Relaxed point defects in GeCu2Te3 (Imm2)

Each is one defect in a periodic cell, named by the atoms that it adds and removes. Nearby atoms may have rearranged, and its site needn't be the most stable one. Unless it was free, the lattice is the bulk crystal's, which may come from another functional.

One Cu vacancy (Cu15Ge8Te24), relaxed in r2SCAN+rVV10:
47
Lattice="8.545 0 -5.8834 -17.0899 0 0 0 12.5911 0" pbc="T T T"
Ge -4.266 0.015 -5.802
Ge 0 0.021 -5.803
Ge 4.266 0.015 -5.802
Ge -8.545 12.562 -5.759
Te -8.545 6.112 -4.558
Te -8.545 2.219 -4.503
Te -4.29 6.28 -4.532
Te 0 6.3 -4.507
Te 4.29 6.28 -4.532
Te -4.263 2.196 -4.359
Te 0 2.195 -4.354
Te 4.263 2.196 -4.359
Te -8.545 10.338 -4.376
Te -4.269 10.412 -4.381
Te 0 10.422 -4.378
Te 4.269 10.412 -4.381
Cu -10.63 2.129 -3.053
Cu -6.46 2.129 -3.053
Cu -10.68 10.484 -3.006
Cu -6.41 10.484 -3.006
Cu -2.136 10.483 -2.996
Cu 2.136 10.483 -2.996
Cu -2.138 2.168 -2.949
Cu 2.138 2.168 -2.949
Ge -10.64 6.302 -2.894
Ge -6.45 6.302 -2.894
Ge -2.158 6.255 -2.849
Ge 2.158 6.255 -2.849
Te -10.671 0.024 -1.594
Te -6.419 0.024 -1.594
Te -2.129 0.006 -1.563
Te 2.129 0.006 -1.563
Te -10.689 4.124 -1.445
Te -6.401 4.124 -1.445
Te -15.075 4.158 -1.357
Te -2.015 4.158 -1.357
Te -14.973 8.46 -1.443
Te -10.688 8.471 -1.435
Te -6.402 8.471 -1.435
Te -2.117 8.46 -1.443
Cu -12.86 4.17 -0.116
Cu -8.545 4.19 -0.069
Cu -4.23 4.17 -0.116
Cu -12.834 8.398 -0.07
Cu -8.545 8.407 -0.067
Cu -4.256 8.398 -0.07
Cu 0 8.283 -0.016
